Relaxed surfaces of Y2Pt3Cu (P63/mmc)

Miller indices refer to the conventional cell with roughly a = 5.5 Å, c = 8.4 Å. A slab's termination, or an adsorbate's site, needn't be the most stable one. Unless it was free, the lattice is the bulk crystal's, which may come from another functional.

A (0001) slab (2 Cu, 6 Pt and 4 Y atoms), relaxed in RPBE with the first 3 atoms held:
12
Lattice="5.5629 0 0 -2.7815 4.8177 0 0 0 23.251" pbc="T T F"
Y 2.781 1.606 11.381
Cu 0 0 11.87
Y 0 3.212 12.358
Cu 0 0 7.681
Y 2.781 1.606 8.24
Pt 0 1.617 9.784
Pt -1.381 4.009 9.784
Pt 1.381 4.009 9.784
Pt 1.4 0.808 13.975
Pt 4.163 0.808 13.975
Pt 2.781 3.201 13.975
Y 0 3.212 15.375

A (0001) slab (2 Cu, 6 Pt and 4 Y atoms), relaxed in RPBE with the first 7 atoms held:
12
Lattice="5.5629 0 0 -2.7815 4.8177 0 0 0 23.251" pbc="T T F"
Cu 0 0 6.431
Y 2.781 1.606 6.99
Pt 0 1.617 8.534
Pt -1.381 4.009 8.534
Pt 1.381 4.009 8.534
Y 2.781 1.606 10.131
Cu 0 0 10.62
Y 0 3.212 11
Pt 1.401 0.809 12.701
Pt 4.162 0.809 12.701
Pt 2.781 3.2 12.701
Y 0 3.212 14.051

A (0001) slab with CO added as an adsorbate (1 C, 2 Cu, 1 O, 6 Pt and 4 Y atoms), relaxed in RPBE with the first 7 atoms held:
14
Lattice="5.5629 0 0 -2.7815 4.8177 0 0 0 23.251" pbc="T T F"
Cu 0 0 6.431
Y 2.781 1.606 6.99
Pt 0 1.617 8.534
Pt -1.381 4.009 8.534
Pt 1.381 4.009 8.534
Y 2.781 1.606 10.131
Cu 0 0 10.62
Y -0.021 3.244 11.088
Pt 4.133 0.83 12.632
Pt 1.371 1.087 12.637
Pt 3.024 3.361 12.872
Y 0.394 3.398 14.299
C 3.002 3.441 14.875
O -1.594 3.469 15.654

A (0001) slab with CO added as an adsorbate (1 C, 2 Cu, 1 O, 6 Pt and 4 Y atoms), relaxed in RPBE with the first 7 atoms held:
14
Lattice="5.5629 0 0 -2.7815 4.8177 0 0 0 23.251" pbc="T T F"
Y 0 3.212 6.626
Pt 1.4 0.808 8.026
Pt 4.163 0.808 8.026
Pt 2.781 3.201 8.026
Y 0 3.212 9.643
Cu 0 0 10.131
Y 2.781 1.606 10.62
Pt 0.142 1.64 12.257
Pt -1.432 3.875 12.258
Pt 1.29 4.121 12.258
Y 2.78 1.606 13.759
Cu 0 0.001 14.27
C 0.006 0.006 16.075
O 0.007 0.009 17.239

A (0001) slab with CO added as an adsorbate (1 C, 2 Cu, 1 O, 6 Pt and 4 Y atoms), relaxed in RPBE with the first 7 atoms held:
14
Lattice="5.5629 0 0 -2.7815 4.8177 0 0 0 23.251" pbc="T T F"
Cu 0 0 6.431
Y 2.781 1.606 6.99
Pt 0 1.617 8.534
Pt -1.381 4.009 8.534
Pt 1.381 4.009 8.534
Y 2.781 1.606 10.131
Cu 0 0 10.62
Y 0 3.213 10.985
Pt 1.354 0.785 12.833
Pt 4.209 0.785 12.833
Pt 2.781 3.255 12.83
C 2.781 1.61 14.136
Y 0 3.216 14.233
O 2.781 1.614 15.397

A (0001) slab (2 Cu, 6 Pt and 4 Y atoms), relaxed in RPBE with the first 7 atoms held:
12
Lattice="5.5629 0 0 -2.7815 4.8177 0 0 0 23.251" pbc="T T F"
Cu 0 0 6.431
Y 2.781 1.606 6.99
Pt 0 1.617 8.534
Pt -1.381 4.009 8.534
Pt 1.381 4.009 8.534
Y 2.781 1.606 10.131
Cu 0 0 10.62
Y -0.001 3.212 11.025
Pt 4.066 0.641 12.696
Pt 1.305 0.977 12.698
Pt 2.978 3.2 12.7
Y 0.002 3.215 14.088

A (10-12) slab (8 Cu, 24 Pt and 16 Y atoms), relaxed in r2SCAN:
48
Lattice="5.4956 0 0 0 12.6215 0 0 0 27.4851" pbc="T T F"
Y 0 2.848 7.897
Pt 1.385 0.049 8.367
Pt 4.111 0.049 8.367
Y 2.748 9.794 8.406
Pt 0 5.724 8.798
Cu 0 8.162 8.865
Cu 2.748 2.047 8.959
Y 2.748 6.377 9.535
Pt 0 10.665 9.452
Pt 1.359 3.776 10.219
Pt 4.137 3.776 10.219
Y 0 1.011 10.617
Y 2.748 11.81 10.799
Pt 1.395 8.88 10.974
Pt 4.101 8.88 10.974
Y 0 6.228 11.533
Pt 2.748 2.011 11.725
Cu 0 10.767 12.121
Cu 2.748 4.615 12.218
Pt 2.748 7.187 12.686
Y 0 3.169 12.908
Pt 1.36 0.131 13.215
Pt 4.135 0.131 13.215
Y 2.748 9.952 13.481
Y 0 8.231 14.004
Pt 1.387 5.43 14.27
Pt 4.108 5.43 14.27
Y 2.748 2.392 14.578
Pt 0 10.995 14.799
Cu 0 0.946 15.267
Cu 2.748 7.415 15.364
Pt 0 3.55 15.76
Y 2.748 11.954 15.952
Pt 1.353 9.302 16.511
Pt 4.142 9.302 16.511
Y 0 6.372 16.686
Y 2.748 4.549 16.868
Pt 1.389 1.784 17.266
Pt 4.106 1.784 17.266
Y 0 11.806 17.95
Pt 2.748 7.518 18.033
Cu 0 3.514 18.526
Cu 2.748 10.02 18.62
Pt 2.748 12.458 18.687
Pt 1.363 5.512 19.118
Pt 4.133 5.512 19.118
Y 0 8.389 19.08
Y 2.748 2.713 19.588

A (10-11) slab (12 Cu, 36 Pt and 24 Y atoms), relaxed in r2SCAN:
72
Lattice="9.9448 0 0 -3.0369 10.5633 0 0 0 27.6818" pbc="T T F"
Cu 3.535 1.018 7.889
Pt 1.205 0.344 8.235
Pt -0.317 5.624 8.241
Y 5.115 10.057 8.241
Y 6.621 4.753 8.269
Y 1.376 3.248 8.674
Y -0.164 8.536 8.671
Pt 5.321 0.091 9.447
Pt 4.558 2.757 9.442
Pt 3.771 5.407 9.549
Pt 3.034 7.991 9.546
Cu 6.951 2 9.589
Cu 5.438 7.278 9.578
Pt 9.35 1.256 10.113
Pt 8.599 3.905 10.131
Pt 7.836 6.538 10.134
Pt 7.064 9.186 10.121
Y 2.408 0.69 10.647
Y 0.911 5.983 10.625
Pt 2.857 3.638 11.373
Y 5.807 4.534 11.398
Pt 1.307 8.991 11.363
Y 4.291 9.807 11.38
Cu 0.418 2.971 11.765
Cu -1.112 8.265 11.769
Pt 7.867 2.258 12.137
Y 5.027 1.446 12.241
Pt 6.342 7.545 12.152
Y 3.508 6.728 12.258
Y 0.047 0.012 12.913
Y -1.453 5.303 12.903
Pt 2.147 2.054 13.49
Pt 1.403 4.683 13.462
Pt 0.641 7.342 13.462
Pt -0.126 9.961 13.488
Cu 3.872 3.96 13.849
Cu 2.352 9.265 13.832
Pt 7.113 0.608 14.192
Pt 6.35 3.265 14.193
Pt 5.583 5.884 14.22
Pt 4.82 8.542 14.22
Y -0.732 2.651 14.769
Y -2.268 7.923 14.779
Y 4.233 1.217 15.441
Y 2.715 6.498 15.424
Pt 1.394 0.405 15.545
Pt -0.118 5.681 15.53
Cu 7.336 4.96 15.912
Cu 5.805 10.255 15.917
Y 1.933 3.419 16.302
Pt 4.917 4.235 16.319
Y 0.417 8.692 16.284
Pt 3.367 9.587 16.309
Y 6.853 1.973 17.035
Y 5.313 7.242 17.057
Pt -1.613 6.688 17.548
Pt -0.09 1.406 17.569
Pt -0.84 4.039 17.561
Pt -2.375 9.32 17.551
Cu 2.31 0.662 18.093
Pt 3.189 5.235 18.136
Cu 0.785 5.947 18.104
Pt 2.453 7.819 18.133
Pt 3.94 2.572 18.235
Pt 1.665 10.469 18.24
Y 6.387 4.689 19.011
Y 4.848 9.977 19.008
Pt 8.055 2.319 19.447
Y 1.109 3.169 19.441
Pt 6.541 7.602 19.441
Y -0.397 8.473 19.413
Cu 5.725 1.644 19.792

A (0001) slab (8 Cu, 24 Pt and 16 Y atoms), relaxed in r2SCAN with the first 22 atoms held:
48
Lattice="5.4956 0 0 0 9.5186 0 0 0 31.8768" pbc="T T F"
Cu 0 0 12.275
Cu 2.748 4.759 12.275
Y 0 3.173 12.756
Y 2.748 7.932 12.756
Pt 1.37 0.791 14.347
Pt 4.125 0.791 14.347
Pt 2.748 3.177 14.347
Pt 1.377 5.55 14.347
Pt 4.118 5.55 14.347
Pt 0 7.936 14.347
Y 0 3.173 15.938
Y 2.748 7.932 15.938
Cu 0 0 16.419
Cu 2.748 4.759 16.419
Y 2.748 1.586 16.9
Y 0 6.346 16.9
Pt 0 1.582 18.491
Pt 1.377 3.968 18.491
Pt 4.118 3.968 18.491
Pt 2.748 6.342 18.491
Pt 1.37 8.727 18.491
Pt 4.125 8.727 18.491
Y 2.748 7.951 7.834
Cu 0 9.222 8.112
Cu 2.748 4.942 8.15
Y 2.748 1.911 8.626
Y 0 5.881 8.58
Pt 0 1.602 10.176
Pt 1.379 3.949 10.232
Pt 4.116 3.949 10.232
Pt 2.748 6.377 10.242
Pt 1.379 8.777 10.202
Pt 4.117 8.777 10.202
Y 2.748 1.54 11.787
Y 0 6.396 11.778
Y 2.748 1.494 20.064
Y 0 6.441 20.065
Cu 0 0.001 20.55
Cu 2.748 4.746 20.573
Y 0 3.198 20.94
Y 2.748 7.93 21.611
Pt 1.351 0.921 22.504
Pt 4.145 0.921 22.504
Pt 0 7.902 22.473
Pt 1.326 5.471 22.551
Pt 4.169 5.471 22.551
Pt 2.748 3.191 22.69
Y 0 3.224 24.017

A (11-20) slab (8 Cu, 24 Pt and 16 Y atoms), relaxed in r2SCAN:
48
Lattice="8.2884 0 0 0 9.5186 0 0 0 26.2983" pbc="T T F"
Pt 6.216 0.225 7.919
Pt 2.072 9.294 7.919
Y 0.34 1.712 8.866
Y 3.804 1.712 8.866
Y 4.484 7.807 8.866
Y 7.949 7.807 8.866
Cu 0 4.759 9.161
Cu 4.144 4.759 9.161
Pt 6.216 3.299 9.359
Pt 2.072 6.219 9.359
Pt 2.072 3.664 10.144
Pt 6.216 5.854 10.144
Pt 6.216 0.843 10.529
Pt 2.072 8.675 10.529
Cu 0 0 11.826
Cu 4.144 0 11.826
Pt 2.072 1.544 11.831
Y 4.603 3.133 11.772
Y 7.829 3.133 11.772
Y 0.459 6.386 11.772
Y 3.685 6.386 11.772
Pt 6.216 7.975 11.831
Pt 2.072 4.04 13.014
Pt 6.216 5.479 13.014
Pt 6.216 0.719 13.284
Pt 2.072 8.799 13.284
Y 0.459 1.627 14.526
Y 3.685 1.627 14.526
Pt 6.216 3.216 14.467
Cu 0 4.759 14.472
Cu 4.144 4.759 14.472
Pt 2.072 6.303 14.467
Y 4.603 7.892 14.526
Y 7.829 7.892 14.526
Pt 2.072 3.916 15.769
Pt 6.216 5.603 15.769
Pt 6.216 1.095 16.154
Pt 2.072 8.424 16.154
Pt 2.072 1.46 16.94
Pt 6.216 8.058 16.94
Cu 0 0 17.137
Cu 4.144 0 17.137
Y 4.484 3.048 17.432
Y 7.949 3.048 17.432
Y 0.34 6.471 17.432
Y 3.804 6.471 17.432
Pt 2.072 4.535 18.379
Pt 6.216 4.984 18.379

A (11-22) slab (10 Cu, 30 Pt and 20 Y atoms), relaxed in r2SCAN:
60
Lattice="9.5186 0 0 0 9.9448 0 0 0 26.7506" pbc="T T F"
Pt 3.174 0.155 8
Y 2.573 7.319 8.374
Y 7.885 1.394 8.537
Y 6.177 6.564 8.63
Cu 4.805 2.02 8.745
Y 1.749 2.48 8.845
Cu 9.303 6.898 8.814
Pt 0.68 9.673 8.823
Pt 3.864 4.781 8.908
Pt 8.941 4.467 9.018
Pt 5.55 9.53 8.959
Pt 6.359 3.724 9.935
Pt 7.924 8.669 10.007
Y 3.133 9.847 10.74
Y 1.69 5.06 10.784
Pt 0.897 7.861 10.947
Pt 3.923 2.904 10.993
Pt 8.644 2.783 11.111
Cu 9.506 0.365 11.173
Cu 4.808 5.365 11.184
Pt 5.605 7.821 11.157
Y 7.981 5.79 11.343
Y 6.298 0.863 11.386
Pt 1.571 2.163 12.177
Pt 3.196 7.106 12.309
Y 6.365 3.507 13.118
Y 7.914 8.452 13.118
Pt 3.965 1.404 13.302
Pt 0.723 6.383 13.308
Pt 8.796 1.359 13.443
Cu 0 3.871 13.375
Pt 5.553 6.338 13.448
Cu 4.759 8.843 13.375
Y 3.154 4.235 13.633
Y 1.604 9.235 13.632
Pt 6.323 0.636 14.441
Pt 7.947 5.579 14.573
Y 1.538 1.952 15.408
Y 3.22 6.879 15.364
Cu 4.711 2.377 15.566
Pt 0.875 4.959 15.64
Cu 0.012 7.377 15.577
Pt 3.913 9.866 15.594
Pt 5.596 4.838 15.758
Pt 8.621 9.826 15.803
Y 7.828 2.682 15.967
Y 6.385 7.84 16.011
Pt 1.595 9.018 16.744
Pt 3.16 4.018 16.816
Pt 0.577 3.275 17.733
Pt 5.655 2.961 17.843
Pt 3.969 8.157 17.792
Cu 0.216 0.844 17.936
Y 7.769 5.262 17.905
Pt 8.839 8.014 17.928
Cu 4.713 5.722 18.006
Y 3.342 1.178 18.121
Y 1.634 6.348 18.214
Y 6.946 0.423 18.377
Pt 6.344 7.587 18.751

A (20-23) slab (12 Cu, 36 Pt and 24 Y atoms), relaxed in r2SCAN with the first 27 atoms held:
72
Lattice="5.4956 0 0 2.7478 21.8781 0 0 0 26.1449" pbc="T T F"
Y 2.748 10.82 11.283
Cu 2.748 15.666 11.269
Y 2.748 20.512 11.256
Y 5.496 3.845 11.557
Pt 5.496 6.817 12.018
Pt 4.118 17.752 12.022
Pt 6.873 17.752 12.022
Cu 5.496 9.42 12.171
Pt 1.377 1.088 12.32
Pt 4.118 1.088 12.32
Pt 5.496 12.023 12.324
Y 5.496 14.995 12.785
Cu 2.748 3.174 13.072
Y 2.748 8.02 13.059
Y 5.496 20.206 13.086
Y 2.748 13.231 13.36
Pt 1.377 5.26 13.825
Pt 4.118 5.26 13.825
Pt 2.748 16.203 13.821
Cu 2.748 18.806 13.974
Pt 1.37 10.474 14.123
Pt 4.125 10.474 14.123
Pt 2.748 21.409 14.127
Y 5.496 2.503 14.588
Y 5.496 7.714 14.889
Cu 5.496 12.56 14.876
Y 5.496 17.406 14.862
Y 2.748 1.752 7.777
Y 2.748 7.141 8.107
Cu 2.748 12.637 8.606
Pt 4.084 21.058 8.561
Pt 6.907 21.058 8.561
Pt 2.748 10.171 8.661
Pt 2.748 15.426 8.828
Pt 1.338 4.216 8.871
Pt 4.157 4.216 8.871
Y 2.748 18.209 9.067
Cu 5.496 6.32 9.32
Y 5.496 11.02 9.252
Y 5.496 1.452 9.607
Y 5.496 16.081 9.625
Pt 5.496 19.173 10.071
Pt 1.367 8.327 10.244
Pt 4.129 8.327 10.244
Pt 2.748 2.541 10.491
Cu 5.496 21.794 10.481
Pt 4.113 13.566 10.568
Pt 6.879 13.566 10.568
Y 2.748 5.611 10.972
Y 2.748 0.738 15.164
Pt 4.13 14.664 15.576
Pt 6.861 14.664 15.576
Pt 2.748 3.79 15.652
Cu 2.748 6.37 15.695
Pt 2.748 8.968 15.947
Pt 4.115 19.903 15.897
Pt 6.876 19.903 15.897
Y 5.496 4.893 16.554
Y 2.748 12.108 16.577
Cu 5.496 0.034 16.814
Y 2.748 17.198 16.888
Y 5.496 10.02 17.187
Pt 1.337 2.134 17.281
Pt 4.158 2.134 17.281
Pt 5.496 12.835 17.31
Cu 5.496 15.596 17.541
Pt 5.496 18.063 17.48
Pt 1.347 7.184 17.62
Pt 4.149 7.184 17.62
Y 5.496 21.105 18.034
Y 2.748 4.604 18.38
Cu 2.748 9.359 18.385

A (10-13) slab (10 Cu, 30 Pt and 20 Y atoms), relaxed in r2SCAN with the first 19 atoms held:
60
Lattice="5.4956 0 0 2.7478 16.5093 0 0 0 27.0499" pbc="T T F"
Pt 4.125 14.118 11.434
Pt 6.866 14.118 11.434
Y 2.748 0.467 11.615
Pt 5.496 4.489 12.232
Cu 2.748 8.277 12.429
Pt 5.496 12.065 12.626
Y 2.748 16.087 13.243
Pt 1.37 2.437 13.423
Pt 4.125 2.437 13.423
Y 2.748 5.292 13.606
Y 5.496 7.147 13.641
Cu 5.496 14.474 13.623
Pt 4.118 10.002 13.824
Pt 6.873 10.002 13.824
Y 2.748 12.86 14.004
Pt 2.748 0.373 14.621
Cu 5.496 4.161 14.818
Pt 2.748 7.949 15.015
Y 5.496 11.971 15.632
Cu 2.748 16.222 7.812
Pt 2.748 3.819 8.246
Y 5.496 7.893 8.562
Y 5.496 15.598 8.721
Cu 2.748 6.196 8.772
Y 2.748 13.395 8.852
Pt 4.148 10.674 9.005
Pt 6.843 10.674 9.005
Pt 1.404 1.622 9.118
Pt 4.091 1.622 9.118
Y 5.496 4.363 9.067
Pt 2.748 8.548 9.786
Cu 5.496 12.659 9.8
Pt 2.748 16.159 10.321
Y 2.748 3.759 10.922
Pt 1.356 6.539 10.978
Pt 4.14 6.539 10.978
Cu 5.496 2.102 11.214
Y 5.496 9.44 11.289
Y 2.748 11.293 11.358
Pt 4.128 14.844 15.843
Pt 6.863 14.844 15.843
Y 5.496 1.175 15.868
Y 2.748 3.009 15.963
Cu 2.748 10.446 15.996
Pt 1.39 5.907 16.262
Pt 4.105 5.907 16.262
Y 5.496 8.702 16.31
Pt 2.748 12.884 17.189
Pt 5.496 3.904 17.448
Cu 5.496 16.317 17.473
Pt 4.157 10.784 18.07
Pt 6.834 10.784 18.07
Pt 1.398 1.79 18.244
Pt 4.097 1.79 18.244
Y 2.748 8.063 18.156
Y 2.748 15.612 18.347
Y 5.496 13.362 18.4
Cu 5.496 6.244 18.475
Y 2.748 4.556 18.686
Pt 5.496 8.616 18.999

A (11-23) slab (12 Cu, 36 Pt and 24 Y atoms), relaxed in r2SCAN with the first 29 atoms held:
72
Lattice="9.5186 0 0 4.7593 11.6898 0 0 0 26.9947" pbc="T T F"
Y 11.105 11.094 11.401
Pt 3.968 1.504 11.547
Pt 7.936 7.346 11.549
Pt 8.727 1.499 11.552
Y 1.586 3.598 11.697
Cu 4.759 3.939 12.036
Y 7.932 4.28 12.375
Pt 1.582 0.532 12.523
Pt 5.55 6.375 12.526
Pt 10.31 6.38 12.521
Y 12.691 8.474 12.671
Cu 9.519 8.815 13.01
Y 6.346 9.156 13.349
Pt 3.177 5.408 13.497
Pt 8.727 11.251 13.5
Pt 13.487 11.256 13.495
Y 6.346 1.66 13.645
Cu 9.519 2.001 13.984
Y 3.173 2.342 14.324
Pt 5.55 4.442 14.469
Pt 10.31 4.437 14.474
Pt 11.101 10.284 14.471
Y 7.932 6.536 14.619
Cu 4.759 6.877 14.959
Y 11.105 7.218 15.298
Pt 7.936 3.471 15.446
Pt 3.968 9.313 15.448
Pt 8.727 9.318 15.443
Y 6.346 11.412 15.594
Y 11.315 7.652 7.91
Pt 3.94 5.716 8.047
Cu 4.91 7.975 8.183
Y 7.826 8.36 8.594
Y 7.957 0.646 8.796
Pt 10.123 10.305 8.842
Pt 5.68 10.518 8.814
Pt 11.15 4.537 8.87
Cu 4.821 0.999 9.131
Y 1.826 1.54 9.069
Pt 3.969 3.452 9.633
Y 6.356 5.256 9.565
Pt 12.716 9.388 9.632
Pt 8.879 3.436 9.685
Cu 9.302 5.963 9.791
Pt 6.375 2.461 10.597
Y 3.235 6.284 10.557
Pt 10.359 8.212 10.555
Pt 5.588 8.333 10.608
Y 7.866 10.548 10.765
Cu 4.755 10.76 11.122
Cu 4.762 0.051 15.884
Y 7.875 0.3 16.234
Pt 5.603 2.479 16.395
Y 3.217 4.529 16.44
Pt 6.368 8.379 16.395
Pt 10.307 2.567 16.465
Cu 9.301 4.844 17.198
Pt 3.21 1.516 17.296
Pt 8.833 7.356 17.285
Y 6.327 5.583 17.417
Pt 3.954 7.361 17.35
Y 11.288 9.267 17.866
Cu 4.826 9.773 17.916
Pt 11.129 6.296 18.104
Pt 0.859 0.454 18.234
Pt 5.497 0.346 18.26
Y 7.924 10.263 18.259
Y 7.789 2.555 18.43
Cu 4.897 2.899 18.805
Pt 3.904 5.131 18.955
Pt 12.717 11.444 18.96
Y 1.809 3.151 19.103
